Relaxed structures from a DFT study of an O vacancy holding one H in amorphous In-Ga-Zn oxide (In:Ga:Zn = 2:1:2)

They can include metastable forms and reference structures, such as a clean host or a free molecule. Learned potentials proposed many of the starting structures, and made any amorphous part.

A periodic cell (Ga14HIn28O90Zn28, charge +1), relaxed in r2SCAN:
161
Lattice="12.7584 0 0 0 12.7584 0 0 0 12.7584" pbc="T T T"
O 3.625 1.705 0.076
O 3.238 8.275 0.129
Zn 4.664 6.848 0.186
Zn 4.441 10.054 0.177
Zn 11.182 2.979 0.272
In 0.556 5.684 0.324
O 8.981 0.458 0.483
Ga 0.536 11.782 0.476
Zn 10.186 10.605 0.638
In 5.676 2.416 0.671
In 8.046 5.24 0.725
O 10.891 8.569 0.748
O 9.478 3.785 1.125
O 6.09 10.97 1.074
In 7.361 9.14 1.205
O 11.682 11.677 1.408
O 1.547 2.777 1.488
Zn 12.682 8.911 1.534
O 8.253 7.132 1.556
O 1.846 12.55 1.572
O 0.97 7.191 1.757
O 4.224 6.408 1.935
O 11.332 1.952 1.994
In 8.999 1.823 2.117
O 4.452 3.281 2.119
O 12.307 4.848 2.086
O 3.648 10.096 2.08
O 6.957 1.811 2.185
In 3.091 1.61 2.301
In 2.859 8.042 2.261
O 9.058 9.935 2.297
Ga 11.374 0.223 2.634
Zn 0.112 3.08 2.69
Zn 10.418 4.452 2.714
In 9.928 7.994 2.67
Ga 2.294 11.21 2.704
Ga 4.794 4.928 2.833
O 0.998 9.942 2.791
O 6.694 5.134 2.946
O 6.263 8.726 3.093
In 5.353 10.866 3.06
O 4.372 0.121 3.201
Zn 12.557 6.518 3.296
Zn 7.185 6.974 3.316
O 9.704 0.245 3.491
O 11.752 8.444 3.523
Zn 8.698 11.298 3.522
Zn 6.069 1.058 3.703
O 10.536 6.054 3.7
O 9.297 3.178 3.872
O 6.928 11.964 3.985
O 12.54 12.506 3.991
Zn 7.485 3.925 4.311
O 3.098 8.009 4.315
In 12.292 10.322 4.3
O 3.003 2.032 4.433
O 8.661 7.707 4.439
O 4.033 5.016 4.514
O 2.425 11.495 4.514
O 12.458 2.75 4.64
O 0.7 6.202 5
O 10.288 10.705 5.014
Ga 3.162 0.314 5.106
O 6.232 2.51 5.066
Zn 2.725 6.308 5.118
Zn 6.024 8.604 5.089
O 4.886 10.214 5.066
Ga 0.122 1.018 5.274
Ga 9.724 6.335 5.377
In 2.888 9.69 5.46
Zn 0.297 4.41 5.609
O 8.194 5.265 5.625
Zn 9.818 12.511 5.559
In 10.341 2.97 5.672
In 4.194 3.31 5.669
Zn 9.299 9.159 5.694
O 0.718 9.502 5.869
O 7.449 9.662 6.047
In 6.334 11.486 6.005
Zn 12.633 7.597 6.099
O 4.644 0.085 6.215
O 1.59 0.604 6.261
O 11.258 0.923 6.306
O 11.145 4.821 6.286
O 10.594 7.723 6.406
O 8.094 12.737 6.446
Zn 7.287 1.874 6.578
O 1.873 3.786 6.613
O 5.555 7.633 6.827
In 6.808 5.888 7.024
O 8.871 2.8 7.1
O 2.608 6.533 7.066
O 5.427 4.344 7.175
Zn 1.803 2.016 7.593
O 3.08 9.7 7.628
O 3.815 2.308 7.686
O 8.119 7.279 7.922
In 0.893 9.891 7.934
Ga 4.684 0.671 7.95
Ga 2.075 5.016 7.964
Ga 11.718 0.421 8.116
O 0.039 7.956 8.088
In 7.043 9.094 8.062
O 5.992 11.102 8.145
Zn 11.376 5.052 8.19
In 3.829 7.728 8.173
O 6.468 1.116 8.319
Zn 10.835 8.092 8.409
O 12.334 11.479 8.418
O 8.766 10.263 8.517
In 8.059 12.258 8.513
O 0.175 1.723 8.567
Ga 4.787 3.599 8.765
O 10.064 0.52 8.944
Zn 9.517 2.459 8.856
H 7.969 4.287 8.946
O 0.5 5.05 8.93
O 7.426 5.076 9.106
O 3.41 4.712 9.214
In 4.168 10.716 9.345
O 3.633 12.747 9.278
O 10.869 3.681 9.45
O 10.425 6.386 9.398
O 5.22 8.8 9.461
Zn 0.642 6.876 9.605
Ga 8.608 6.652 9.654
O 2.622 7.373 9.938
O 1.458 10.084 9.909
O 10.991 9.114 10.126
In 6.463 2.095 10.259
In 12.669 2.882 10.323
O 7.82 8.206 10.378
O 8.472 2.344 10.473
In 12.434 11.046 10.531
In 9.15 10.138 10.556
O 8.029 12.137 10.585
Zn 3.258 5.742 10.831
Zn 6.653 4.878 10.929
Zn 10.39 4.892 10.935
Ga 6.08 8.011 10.907
O 1.843 2.367 10.966
O 5.279 6.312 11.105
In 9.745 0.669 11.232
In 2.859 0.34 11.284
O 8.635 5.638 11.405
O 3.791 11.054 11.411
O 0.328 7.223 11.524
In 1.889 8.804 11.473
O 10.655 11.458 11.473
O 11.426 1.765 11.599
O 0.877 12.491 11.58
Zn 11.438 8.214 11.741
O 12.022 4.438 11.944
O 6.074 0.99 11.959
O 2.426 4.926 12.369
O 8.407 10.235 12.493
Ga 2.334 3.082 12.583
O 5.849 8.5 12.637
O 0.494 9.981 12.613
In 7.282 12.159 12.604
O 6.447 4.2 12.681

A periodic cell (Ga14HIn28O90Zn28, charge +1), relaxed in HSE06:
161
Lattice="12.7584 0 0 0 12.7584 0 0 0 12.7584" pbc="T T T"
O 3.657 1.716 0.105
O 3.133 8.332 0.132
Zn 11.206 2.957 0.239
Zn 4.549 6.892 0.225
Zn 4.376 10.068 0.155
In 8.369 5.387 0.327
In 0.613 5.63 0.35
O 8.955 0.493 0.465
Ga 0.531 11.832 0.456
Zn 10.154 10.61 0.584
In 5.788 2.651 0.747
O 10.808 8.604 0.708
O 9.528 3.804 1.035
In 7.293 9.173 1.146
O 6.053 11.007 1.072
O 11.647 11.725 1.34
O 1.577 2.77 1.489
O 8.197 7.137 1.47
Zn 12.607 8.933 1.458
O 1.829 12.566 1.566
O 0.911 7.213 1.718
O 11.323 1.948 1.985
O 4.108 6.472 1.984
In 9.019 1.871 2.085
O 4.427 3.397 2.076
O 12.325 4.836 2.083
O 3.63 10.131 2.073
O 8.991 9.975 2.211
In 3.16 1.644 2.274
O 6.993 1.933 2.258
In 2.758 8.118 2.271
Ga 11.353 0.219 2.616
Zn 10.414 4.483 2.646
In 9.866 8.035 2.6
Zn 0.12 3.053 2.658
Ga 2.255 11.218 2.686
O 0.982 9.926 2.755
Ga 4.694 5.013 2.907
O 6.257 8.774 3.059
In 5.333 10.886 3.051
O 4.398 0.149 3.208
O 6.516 5.202 3.207
Zn 7.137 6.982 3.211
Zn 12.513 6.556 3.265
O 9.692 0.279 3.481
O 11.687 8.485 3.47
Zn 8.691 11.328 3.47
O 10.499 6.102 3.605
Zn 6.105 1.069 3.719
O 9.302 3.23 3.814
O 6.922 11.963 3.991
O 12.522 12.465 3.956
Zn 7.482 3.945 4.319
O 3.042 8.083 4.314
In 12.282 10.306 4.274
O 3.086 2.059 4.413
O 8.62 7.713 4.366
O 2.45 11.516 4.483
O 12.47 2.685 4.613
O 3.89 4.998 4.561
O 0.663 6.235 4.97
Zn 6.029 8.632 5.049
O 10.258 10.709 4.951
Ga 3.219 0.333 5.052
O 6.247 2.509 5.11
Zn 2.68 6.382 5.108
O 4.886 10.236 5.066
Ga 0.137 0.954 5.252
Ga 9.714 6.345 5.291
Zn 0.325 4.401 5.528
In 2.884 9.742 5.479
In 10.392 2.935 5.555
Zn 9.286 9.153 5.596
Zn 9.811 12.503 5.557
In 4.242 3.32 5.681
O 8.236 5.277 5.668
O 0.712 9.56 5.865
In 6.332 11.483 6.004
O 11.173 4.775 6.146
Zn 12.616 7.628 6.083
O 7.456 9.648 6.074
O 4.661 0.098 6.216
O 1.636 0.617 6.202
O 11.302 0.838 6.302
O 10.537 7.718 6.353
O 8.091 12.677 6.488
Zn 7.33 1.868 6.599
O 1.841 3.786 6.605
O 5.54 7.654 6.796
O 8.994 2.684 7.004
In 6.803 5.914 6.978
O 2.616 6.591 7.051
O 5.508 4.365 7.223
Zn 1.802 2.02 7.542
O 3.849 2.367 7.691
O 3.071 9.739 7.659
Ga 4.682 0.716 7.936
Ga 2.06 5.061 7.903
In 0.879 9.914 7.946
Zn 11.443 4.923 8.034
O 0.004 8.016 8.038
In 6.964 9.043 8.029
Ga 11.703 0.344 8.115
O 5.992 11.098 8.137
O 7.907 7.16 8.168
In 3.798 7.764 8.192
O 6.453 1.182 8.316
Zn 10.82 8.019 8.371
O 12.248 11.393 8.465
In 8.066 12.196 8.53
O 0.251 1.544 8.587
O 8.613 10.197 8.689
Zn 9.594 2.496 8.793
Ga 4.794 3.645 8.793
O 0.49 5.164 8.812
O 10.043 0.499 8.942
O 10.436 6.244 9.135
O 3.373 4.746 9.155
O 3.669 0.014 9.27
O 11.091 3.557 9.385
In 4.222 10.751 9.351
O 5.245 8.771 9.466
Zn 0.578 6.928 9.562
Ga 8.716 6.553 9.794
O 7.728 4.967 9.876
O 2.546 7.396 9.928
O 1.361 10.003 9.946
H 8.222 4.133 10.113
O 10.891 8.872 10.185
In 6.716 1.833 10.316
In 12.734 2.595 10.372
O 8.61 2.555 10.464
In 9.14 9.881 10.625
In 12.389 10.967 10.594
O 7.799 12.575 10.552
Zn 10.92 4.952 10.741
O 7.861 7.998 10.657
Zn 6.039 4.605 10.845
Zn 3.139 5.741 10.781
Ga 6.057 7.923 10.921
O 1.937 2.323 10.965
O 5.114 6.31 11.148
In 9.729 0.654 11.209
In 2.884 0.346 11.296
O 3.874 11.146 11.384
O 10.536 11.389 11.374
O 0.199 7.119 11.532
In 1.715 8.709 11.508
O 0.877 12.482 11.538
O 11.431 1.637 11.647
O 9.667 6.138 11.635
Zn 11.042 7.705 11.774
O 12.297 4.233 11.933
O 6.107 1.163 12.133
O 2.479 4.917 12.387
O 8.275 10.341 12.414
Ga 2.375 3.074 12.59
O 5.764 8.519 12.615
O 0.458 10.033 12.613
In 7.225 12.233 12.646
O 6.641 4.361 12.653

A periodic cell (Ga14HIn28O90Zn28, charge +1), relaxed in r2SCAN:
161
Lattice="12.7584 0 0 0 12.7584 0 0 0 12.7584" pbc="T T T"
O 3.136 8.319 0.098
Zn 4.356 10.079 0.128
Zn 4.572 6.89 0.184
Zn 11.217 3.005 0.263
In 8.551 5.509 0.33
In 0.641 5.641 0.313
Ga 0.475 11.802 0.397
O 8.909 0.531 0.549
O 10.778 8.607 0.638
Zn 10.114 10.63 0.574
In 6.268 3.064 0.98
O 9.57 3.844 1.082
In 7.274 9.216 1.145
O 6.001 11.037 1.056
O 1.669 2.719 1.419
Zn 12.583 8.928 1.421
O 11.639 11.672 1.365
O 8.199 7.199 1.477
O 1.788 12.542 1.496
O 0.894 7.205 1.688
O 4.449 3.41 1.864
O 4.111 6.467 1.939
O 11.406 1.914 1.99
O 3.64 10.125 2.043
O 12.387 4.788 2.095
In 3.255 1.614 2.227
In 9.161 1.854 2.19
In 2.746 8.124 2.241
O 8.998 10.007 2.209
O 7.167 2.156 2.541
Ga 11.441 0.187 2.647
Zn 0.228 3.01 2.645
In 9.85 8.063 2.59
Ga 2.245 11.213 2.629
Zn 10.505 4.455 2.719
O 1.02 9.877 2.731
Ga 4.659 4.987 2.85
O 6.535 5.117 3.03
O 4.513 0.17 3.087
O 6.26 8.762 3.051
In 5.329 10.871 3.069
Zn 7.084 6.941 3.169
Zn 12.525 6.543 3.252
O 11.703 8.491 3.379
O 9.78 0.257 3.534
Zn 8.737 11.334 3.499
O 10.495 6.137 3.573
Zn 6.134 1.063 3.78
O 9.415 3.242 3.883
O 6.96 11.964 3.969
O 12.603 12.427 3.986
O 3.095 2.043 4.347
Zn 7.502 3.907 4.27
O 3.087 8.04 4.284
In 12.292 10.276 4.262
O 8.549 7.731 4.369
O 2.557 11.511 4.415
O 3.885 4.931 4.497
O 12.571 2.651 4.584
O 0.716 6.183 4.928
O 10.27 10.704 4.975
Ga 3.203 0.348 5.068
O 6.246 2.535 5.114
Zn 2.721 6.341 5.069
Zn 6.183 8.6 5.084
O 4.958 10.174 5.096
Ga 9.675 6.373 5.247
Ga 0.169 0.948 5.282
In 2.926 9.716 5.436
Zn 0.433 4.33 5.514
O 8.253 5.25 5.637
Zn 9.307 9.143 5.619
Zn 9.796 12.492 5.609
In 10.416 2.919 5.671
In 4.233 3.29 5.723
O 0.751 9.519 5.816
In 6.364 11.52 6.002
O 4.722 0.188 6.112
Zn 12.684 7.552 6.064
O 7.502 9.713 6.128
O 1.667 0.566 6.229
O 11.305 4.727 6.152
O 10.647 7.714 6.199
O 11.296 0.87 6.313
O 8.085 0.014 6.496
Zn 7.303 1.995 6.64
O 1.96 3.695 6.603
O 5.741 7.574 6.915
O 2.678 6.52 7.015
O 8.963 2.791 7.112
O 5.545 4.317 7.211
In 7.045 5.79 7.241
O 3.074 9.664 7.604
Zn 1.916 1.897 7.651
O 3.914 2.25 7.743
Ga 2.15 4.987 7.901
O 8.464 7.393 7.903
In 0.861 9.903 7.889
Ga 4.801 0.537 7.953
Zn 11.543 4.89 8.023
O 12.745 7.991 8.009
Ga 11.647 0.363 8.149
In 3.894 7.701 8.139
In 7.098 8.975 8.068
O 5.787 11.488 8.137
Zn 10.748 7.978 8.238
O 6.491 1.337 8.383
O 12.166 11.371 8.396
O 0.269 1.501 8.596
In 7.97 12.406 8.598
O 8.454 10.41 8.75
Ga 4.864 3.564 8.772
O 0.582 5.097 8.823
Zn 9.463 2.641 8.928
O 10.001 0.572 9.002
O 10.57 6.225 9.127
O 3.458 12.719 9.127
O 3.458 4.694 9.168
O 7.463 5.34 9.32
In 4.095 10.707 9.293
O 11.097 3.557 9.379
O 5.283 8.856 9.405
Zn 0.599 6.899 9.504
Ga 8.778 6.593 9.662
O 2.584 7.395 9.87
O 1.382 10.064 9.883
O 10.884 8.954 10.095
In 12.699 2.592 10.363
O 7.821 8.087 10.429
In 6.697 2.046 10.45
In 12.271 10.866 10.514
In 9.095 9.928 10.617
O 8.66 2.575 10.666
Zn 6.241 4.757 10.674
Zn 10.934 4.986 10.71
Zn 3.182 5.75 10.748
O 7.631 12.742 10.663
O 1.918 2.297 10.912
Ga 6.048 7.967 10.877
In 2.657 0.222 11.08
O 5.12 6.351 11.103
In 9.701 0.717 11.275
O 3.781 11.107 11.345
In 1.751 8.731 11.436
O 10.475 11.429 11.397
O 9.642 6.234 11.499
O 0.219 7.137 11.466
O 0.689 12.459 11.457
O 11.449 1.653 11.72
Zn 11.09 7.775 11.683
O 12.281 4.273 11.926
O 2.508 4.887 12.333
O 6.051 1.446 12.402
O 8.231 10.392 12.417
H 4.608 1.444 12.531
Ga 2.408 3.047 12.512
O 6.802 4.607 12.524
O 5.772 8.54 12.584
O 0.43 10 12.558
O 3.587 1.463 12.704
In 7.156 12.322 12.699

A periodic cell (Ga14HIn28O90Zn28, charge +1), relaxed in HSE06:
161
Lattice="12.7584 0 0 0 12.7584 0 0 0 12.7584" pbc="T T T"
O 3.125 8.334 0.108
Zn 4.35 10.091 0.128
Zn 4.572 6.926 0.199
Zn 11.211 2.999 0.266
In 8.56 5.508 0.336
In 0.641 5.638 0.315
Ga 0.472 11.786 0.39
O 8.89 0.555 0.54
O 10.781 8.603 0.643
Zn 10.12 10.616 0.564
In 6.266 3.042 0.961
O 6.007 11.05 1.048
O 9.574 3.856 1.094
In 7.271 9.234 1.137
O 11.633 11.681 1.349
O 1.692 2.702 1.433
Zn 12.59 8.919 1.427
O 8.205 7.207 1.458
O 1.78 12.522 1.482
O 0.904 7.198 1.689
O 4.47 3.414 1.861
O 4.108 6.473 1.948
O 11.397 1.912 1.992
O 3.638 10.129 2.05
O 12.394 4.79 2.102
In 3.283 1.629 2.234
In 9.163 1.865 2.19
In 2.746 8.125 2.249
O 8.989 10.004 2.199
O 7.176 2.167 2.523
Ga 11.433 0.182 2.636
Zn 0.233 3.005 2.637
In 9.848 8.075 2.577
Ga 2.24 11.214 2.628
Zn 10.512 4.458 2.732
O 1.015 9.884 2.744
Ga 4.663 4.991 2.852
O 4.535 0.181 3.039
O 6.256 8.779 3.032
O 6.526 5.136 3.057
Zn 7.073 6.959 3.126
In 5.324 10.887 3.058
Zn 12.526 6.539 3.257
O 11.693 8.495 3.378
O 9.772 0.259 3.516
Zn 8.729 11.341 3.479
O 10.472 6.15 3.57
Zn 6.142 1.072 3.767
O 9.421 3.242 3.896
O 6.95 11.958 3.973
O 12.583 12.417 3.981
Zn 7.505 3.925 4.283
O 8.529 7.764 4.347
O 3.064 8.058 4.29
In 12.29 10.271 4.262
O 3.146 2.038 4.354
O 2.578 11.524 4.407
O 3.879 4.924 4.492
O 12.591 2.639 4.572
O 0.717 6.184 4.934
O 10.272 10.711 4.961
Ga 3.199 0.355 5.088
O 6.26 2.536 5.118
Zn 2.727 6.35 5.08
Zn 6.197 8.628 5.073
O 4.955 10.18 5.086
Ga 9.625 6.421 5.219
Ga 0.155 0.941 5.267
In 2.925 9.732 5.434
Zn 0.455 4.316 5.522
Zn 9.303 9.165 5.614
Zn 9.798 12.497 5.6
In 10.424 2.927 5.674
In 4.259 3.301 5.721
O 8.248 5.279 5.658
O 0.754 9.543 5.819
In 6.358 11.518 6
O 4.72 0.172 6.114
Zn 12.664 7.551 6.057
O 7.496 9.719 6.141
O 1.656 0.58 6.213
O 11.364 4.667 6.188
O 10.623 7.714 6.189
O 11.298 0.868 6.309
O 8.083 12.75 6.501
Zn 7.317 1.974 6.641
O 1.98 3.704 6.617
O 5.746 7.579 6.941
O 2.72 6.516 7.031
O 8.978 2.774 7.101
O 5.547 4.325 7.215
In 7.038 5.801 7.259
Zn 1.906 1.912 7.634
O 3.068 9.677 7.611
O 3.928 2.244 7.725
Ga 4.804 0.536 7.949
Ga 2.175 4.992 7.913
O 8.463 7.404 7.926
In 0.849 9.898 7.887
Zn 11.569 4.879 8.05
O 12.727 7.998 7.994
Ga 11.651 0.358 8.143
In 3.893 7.727 8.146
In 7.096 8.969 8.068
O 5.779 11.485 8.127
Zn 10.735 7.957 8.239
O 6.495 1.317 8.381
O 12.174 11.371 8.397
O 0.265 1.495 8.599
In 7.972 12.402 8.599
Ga 4.872 3.548 8.763
O 0.607 5.126 8.82
O 8.417 10.41 8.773
Zn 9.487 2.629 8.922
O 10.003 0.558 8.993
O 10.561 6.213 9.135
O 3.481 12.721 9.143
O 3.464 4.658 9.187
O 7.456 5.357 9.322
In 4.123 10.718 9.289
O 11.114 3.545 9.4
O 5.289 8.862 9.408
Zn 0.617 6.923 9.494
Ga 8.777 6.594 9.677
O 2.6 7.396 9.878
O 1.315 10.002 9.886
O 10.855 8.949 10.101
In 6.694 2.038 10.437
In 12.684 2.552 10.378
O 7.819 8.079 10.452
In 12.254 10.857 10.509
O 8.649 2.548 10.644
In 9.081 9.925 10.619
Zn 6.258 4.775 10.695
Zn 10.952 4.985 10.718
Zn 3.192 5.738 10.75
O 7.628 12.734 10.659
O 1.888 2.27 10.934
Ga 6.046 7.97 10.881
In 2.649 0.212 11.079
O 5.123 6.358 11.126
In 9.686 0.709 11.27
O 3.757 11.092 11.325
In 1.741 8.723 11.448
O 10.467 11.424 11.38
O 0.694 12.428 11.446
O 9.643 6.219 11.508
O 0.22 7.131 11.472
O 11.425 1.642 11.721
Zn 11.089 7.773 11.682
O 12.284 4.264 11.946
O 2.489 4.872 12.332
O 6.048 1.443 12.383
O 8.231 10.399 12.414
H 4.593 1.442 12.515
Ga 2.394 3.036 12.516
O 6.829 4.591 12.539
O 5.772 8.559 12.58
O 0.426 9.988 12.564
O 3.585 1.46 12.69
In 7.159 12.331 12.693

A periodic cell (Ga14HIn28O90Zn28, charge +1), relaxed in r2SCAN:
161
Lattice="12.7584 0 0 0 12.7584 0 0 0 12.7584" pbc="T T T"
O 3.57 1.758 0.095
Zn 4.613 6.865 0.23
O 3.184 8.311 0.175
Zn 4.424 10.057 0.202
Zn 11.169 2.999 0.285
In 0.593 5.694 0.346
O 8.978 0.474 0.463
Ga 0.506 11.788 0.462
Zn 10.13 10.65 0.591
In 5.655 2.515 0.684
In 8.019 5.29 0.731
O 10.817 8.623 0.683
O 9.461 3.805 1.132
In 7.308 9.165 1.2
O 6.072 10.972 1.151
O 11.633 11.698 1.362
O 1.512 2.821 1.488
Zn 12.628 8.924 1.497
O 1.812 12.56 1.548
O 8.215 7.185 1.556
O 0.927 7.214 1.763
O 11.315 1.96 1.998
O 4.196 6.448 2
O 6.946 1.756 2.132
In 8.984 1.859 2.106
O 4.439 3.336 2.138
O 12.28 4.873 2.101
O 3.636 10.098 2.113
O 9.014 9.98 2.24
In 3.067 1.653 2.28
In 2.802 8.071 2.293
Ga 11.349 0.227 2.612
In 9.888 8.033 2.646
Zn 0.084 3.102 2.695
Zn 10.39 4.497 2.704
O 0.982 9.957 2.745
Ga 2.284 11.23 2.685
Ga 4.78 4.964 2.889
O 6.693 5.164 2.905
In 5.321 10.824 3.124
O 4.308 0.109 3.173
O 6.251 8.746 3.159
Zn 12.524 6.532 3.309
Zn 7.152 7 3.32
O 11.73 8.469 3.439
O 9.677 0.252 3.475
Zn 8.649 11.322 3.492
Zn 6.005 1.039 3.627
O 10.49 6.093 3.703
O 9.298 3.193 3.862
O 6.89 11.956 4.02
O 12.505 12.496 3.973
Zn 7.497 3.984 4.286
O 3.068 8.011 4.348
In 12.293 10.309 4.277
O 2.997 2.066 4.412
O 8.624 7.759 4.437
O 2.412 11.481 4.499
O 12.473 2.743 4.645
O 4.106 5.004 4.609
O 6.262 2.517 4.943
Ga 3.148 0.327 5.04
O 0.725 6.201 4.986
O 10.273 10.68 4.967
Zn 2.758 6.294 5.146
O 4.883 10.158 5.15
Zn 6.038 8.55 5.179
Ga 0.128 0.997 5.264
Ga 9.678 6.386 5.381
In 2.86 9.697 5.486
Zn 9.893 12.491 5.509
In 10.421 3.002 5.624
Zn 0.348 4.409 5.629
O 8.182 5.281 5.628
In 4.231 3.251 5.736
Zn 9.275 9.176 5.688
O 0.696 9.511 5.87
In 6.304 11.475 6.038
O 4.655 0.149 6.09
Zn 12.663 7.572 6.11
O 1.595 0.584 6.233
Zn 7.517 1.74 6.161
O 7.419 9.661 6.176
O 11.273 0.902 6.297
O 11.203 4.828 6.293
O 10.635 7.752 6.337
O 8.155 12.64 6.424
O 1.899 3.761 6.632
O 5.664 7.508 6.947
O 8.923 2.72 6.981
O 2.656 6.509 7.095
In 6.921 5.677 7.236
O 5.551 4.064 7.315
Zn 1.813 1.959 7.611
O 3.784 2.2 7.713
O 3.069 9.704 7.654
Ga 4.691 0.525 7.9
H 6.388 2.405 7.869
O 8.381 7.233 7.856
In 0.844 9.897 7.94
O 6.487 1.431 8.007
Ga 2.104 4.987 7.986
Ga 11.663 0.443 8.122
O 0.034 7.946 8.082
In 7.118 8.864 8.11
Zn 11.409 5.019 8.197
In 3.865 7.735 8.195
O 5.822 11.632 8.176
Zn 10.804 7.994 8.359
O 12.235 11.477 8.415
In 8.123 12.296 8.495
O 0.165 1.695 8.563
O 8.574 10.294 8.655
Zn 9.373 2.637 8.823
O 9.998 0.62 8.949
Ga 4.717 3.438 8.925
O 0.522 5.048 8.934
O 3.419 4.67 9.242
O 7.4 5.193 9.221
O 3.584 0.013 9.317
O 10.494 6.359 9.436
O 5.295 8.901 9.432
In 4.104 10.74 9.395
O 10.865 3.662 9.464
Zn 0.675 6.876 9.596
Ga 8.623 6.525 9.659
O 2.632 7.412 9.931
O 1.404 10.109 9.905
O 10.981 9.075 10.093
In 6.391 1.708 10.342
In 12.646 2.828 10.325
O 7.796 8.114 10.342
O 8.34 2.51 10.479
In 12.363 11.05 10.531
O 7.717 12.6 10.506
In 9.136 9.953 10.588
Zn 3.322 5.763 10.834
Zn 7.456 4.252 10.863
Ga 6.043 7.933 10.911
O 1.818 2.366 10.966
Zn 10.59 4.976 10.957
In 9.672 0.73 11.201
O 5.16 6.361 11.209
In 2.803 0.368 11.306
O 10.506 11.471 11.367
O 8.854 5.627 11.506
O 0.341 7.216 11.521
In 1.885 8.836 11.471
O 3.695 11.037 11.454
O 11.362 1.77 11.611
O 0.803 12.511 11.565
Zn 11.444 8.167 11.719
O 12.131 4.384 11.971
O 5.905 0.906 12.162
O 2.438 4.951 12.374
O 8.297 10.318 12.422
Ga 2.295 3.122 12.572
O 6.57 4.147 12.572
O 5.83 8.557 12.619
O 0.427 9.995 12.573
In 7.24 12.196 12.691

A periodic cell (Ga14HIn28O90Zn28, charge +1), relaxed in HSE06:
161
Lattice="12.7584 0 0 0 12.7584 0 0 0 12.7584" pbc="T T T"
O 3.584 1.748 0.082
Zn 4.6 6.906 0.244
O 3.166 8.344 0.182
Zn 4.409 10.079 0.2
Zn 11.161 2.991 0.288
In 0.594 5.679 0.349
O 8.957 0.489 0.461
Ga 0.507 11.775 0.462
Zn 10.131 10.639 0.588
In 5.688 2.549 0.692
In 8.063 5.304 0.695
O 10.811 8.623 0.691
O 9.463 3.811 1.141
In 7.297 9.181 1.194
O 6.072 10.985 1.153
O 11.627 11.71 1.346
O 1.535 2.79 1.499
O 8.211 7.187 1.533
Zn 12.626 8.918 1.508
O 1.809 12.542 1.545
O 0.929 7.207 1.757
O 11.309 1.955 2.002
O 4.177 6.461 2.008
In 8.988 1.867 2.109
O 4.434 3.356 2.101
O 12.296 4.863 2.111
O 3.631 10.1 2.123
O 6.959 1.806 2.156
O 8.997 9.974 2.231
In 3.103 1.651 2.27
In 2.792 8.076 2.3
Ga 11.341 0.221 2.607
In 9.876 8.042 2.637
Zn 0.098 3.085 2.688
Zn 10.406 4.49 2.713
Ga 2.275 11.227 2.691
O 0.967 9.965 2.759
Ga 4.765 4.972 2.889
O 6.667 5.173 2.933
In 5.314 10.828 3.121
O 4.322 0.112 3.156
O 6.248 8.758 3.152
Zn 12.522 6.532 3.31
Zn 7.137 7.008 3.281
O 11.713 8.473 3.435
O 9.671 0.251 3.467
Zn 8.646 11.323 3.483
Zn 6.017 1.04 3.628
O 10.47 6.106 3.686
O 9.308 3.199 3.869
O 6.882 11.946 4.023
O 12.484 12.479 3.974
Zn 7.499 3.994 4.291
In 12.283 10.298 4.284
O 3.053 2.068 4.404
O 8.606 7.771 4.416
O 3.036 8.036 4.352
O 2.432 11.491 4.497
O 12.476 2.723 4.639
O 4.083 4.996 4.602
Ga 3.159 0.337 5.039
O 6.275 2.516 4.956
O 0.721 6.207 4.99
O 10.266 10.676 4.96
O 4.88 10.164 5.148
Zn 2.757 6.31 5.153
Zn 6.046 8.572 5.184
Ga 0.118 0.982 5.254
Ga 9.648 6.407 5.351
In 2.858 9.715 5.492
Zn 9.892 12.486 5.511
In 10.434 3.002 5.615
Zn 0.358 4.402 5.628
O 8.18 5.295 5.649
In 4.259 3.258 5.728
Zn 9.266 9.176 5.683
O 0.695 9.536 5.878
In 6.301 11.475 6.037
O 4.656 0.133 6.093
Zn 12.65 7.579 6.107
O 1.598 0.602 6.205
Zn 7.527 1.738 6.179
O 7.414 9.668 6.192
O 11.281 0.882 6.302
O 11.236 4.787 6.293
O 10.614 7.739 6.323
O 8.152 12.625 6.436
O 1.901 3.769 6.641
O 8.957 2.698 6.972
O 5.664 7.515 6.968
O 2.69 6.512 7.106
In 6.92 5.694 7.25
O 5.559 4.078 7.311
Zn 1.809 1.968 7.589
O 3.797 2.206 7.69
O 3.063 9.718 7.666
Ga 4.695 0.536 7.892
H 6.389 2.399 7.882
O 8.374 7.253 7.876
In 0.841 9.897 7.947
O 6.487 1.428 7.998
Ga 2.122 4.995 7.986
Ga 11.669 0.428 8.122
O 0.013 7.966 8.072
In 7.11 8.864 8.114
Zn 11.44 4.99 8.191
In 3.86 7.76 8.204
O 5.821 11.635 8.17
Zn 10.788 7.973 8.357
O 12.244 11.467 8.427
In 8.123 12.289 8.5
O 0.178 1.662 8.579
O 8.534 10.296 8.688
Zn 9.404 2.612 8.818
Ga 4.725 3.434 8.907
O 0.539 5.084 8.91
O 10.003 0.595 8.95
O 7.376 5.224 9.231
O 3.598 0.022 9.314
O 3.415 4.639 9.251
O 10.482 6.327 9.405
O 5.298 8.91 9.434
In 4.15 10.765 9.394
O 10.905 3.63 9.46
Zn 0.677 6.894 9.581
Ga 8.621 6.528 9.666
O 2.633 7.41 9.932
O 1.346 10.056 9.924
O 10.939 9.048 10.105
In 6.394 1.711 10.345
In 12.636 2.761 10.35
O 7.79 8.103 10.367
O 8.34 2.501 10.456
In 12.353 11.045 10.535
O 7.703 12.612 10.5
In 9.121 9.938 10.598
Zn 7.487 4.243 10.85
Zn 3.324 5.748 10.83
Zn 10.628 4.969 10.924
Ga 6.035 7.936 10.917
O 1.798 2.343 10.994
In 9.655 0.711 11.204
O 5.138 6.383 11.229
In 2.798 0.367 11.299
O 3.724 11.072 11.432
O 10.497 11.457 11.351
O 8.89 5.617 11.492
O 0.33 7.2 11.526
In 1.859 8.807 11.479
O 11.332 1.752 11.619
O 0.811 12.482 11.56
Zn 11.447 8.172 11.728
O 12.136 4.366 11.982
O 5.954 0.952 12.183
O 2.423 4.935 12.374
O 8.285 10.332 12.419
Ga 2.305 3.107 12.583
O 6.606 4.165 12.572
O 5.823 8.58 12.616
O 0.419 9.984 12.581
In 7.234 12.203 12.693
